Relaxed crystal structures

Hf4MoIr3 (Im-3m), relaxed in r2SCAN:
{"group": "Im-3m", "cell": {"a": 6.524}, "sites": [["Hf", "8c", 0.25, 0.25, 0.25], ["Mo", "2a", 0, 0, 0], ["Ir", "6b", 0, 0.5, 0.5]]}
